Relaxed structures: V6Zn2N

In V6Zn2N, a fraction x of the Zn atoms was replaced by Hg. Every composition used one cell of 18 atoms with 4 of these sites, and the atoms and the lattice relaxed.

V12Zn3HgN2 (I4mm), relaxed in PBEsol (Quantum ESPRESSO):
{"group": "I4mm", "cell": {"a": 5.661, "c": 13.905}, "sites": [["Hg", "2a", 0, 0, 0.1294], ["N", "4b", 0, 0.5, 0.0004], ["V", "4b", 0, 0.5, 0.1415], ["V", "4b", 0, 0.5, 0.3591], ["V", "8c", 0.2357, 0.2357, 0.753], ["V", "8c", 0.2456, 0.2456, 0.4965], ["Zn", "2a", 0, 0, 0.3678], ["Zn", "2a", 0, 0, 0.6217], ["Zn", "2a", 0, 0, 0.8809]]}

V6ZnHgN (I4/mmm), relaxed in PBEsol (Quantum ESPRESSO):
{"group": "I4/mmm", "cell": {"a": 5.692, "c": 14.084}, "sites": [["Hg", "4e", 0, 0, 0.1223], ["N", "4c", 0, 0.5, 0], ["V", "8f", 0.25, 0.25, 0.25], ["V", "8g", 0, 0.5, 0.1409], ["V", "8h", 0.2396, 0.2396, 0.5], ["Zn", "4e", 0, 0, 0.3713]]}

V12ZnHg3N2 (I4mm), relaxed in PBEsol (Quantum ESPRESSO):
{"group": "I4mm", "cell": {"a": 5.719, "c": 14.228}, "sites": [["Hg", "2a", 0, 0, 0.1309], ["Hg", "2a", 0, 0, 0.3707], ["Hg", "2a", 0, 0, 0.6184], ["N", "4b", 0, 0.5, 0.0013], ["V", "4b", 0, 0.5, 0.1418], ["V", "4b", 0, 0.5, 0.3605], ["V", "8c", 0.2369, 0.2369, 0.7533], ["V", "8c", 0.2444, 0.2444, 0.9956], ["Zn", "2a", 0, 0, 0.8772]]}

V6Hg2N (P4/mmm), relaxed in r2SCAN (VASP):
{"group": "P4/mmm", "cell": {"a": 4.092, "c": 7.3}, "sites": [["Hg", "2h", 0.5, 0.5, 0.2507], ["N", "1a", 0, 0, 0], ["V", "2e", 0, 0.5, 0.5], ["V", "2f", 0, 0.5, 0], ["V", "2g", 0, 0, 0.2808]]}

V6Hg2N (P4/mmm), relaxed in PBEsol (Quantum ESPRESSO):
{"group": "P4/mmm", "cell": {"a": 4.045, "c": 7.27}, "sites": [["Hg", "2h", 0.5, 0.5, 0.2507], ["N", "1a", 0, 0, 0], ["V", "2e", 0, 0.5, 0.5], ["V", "2f", 0, 0.5, 0], ["V", "2g", 0, 0, 0.2794]]}
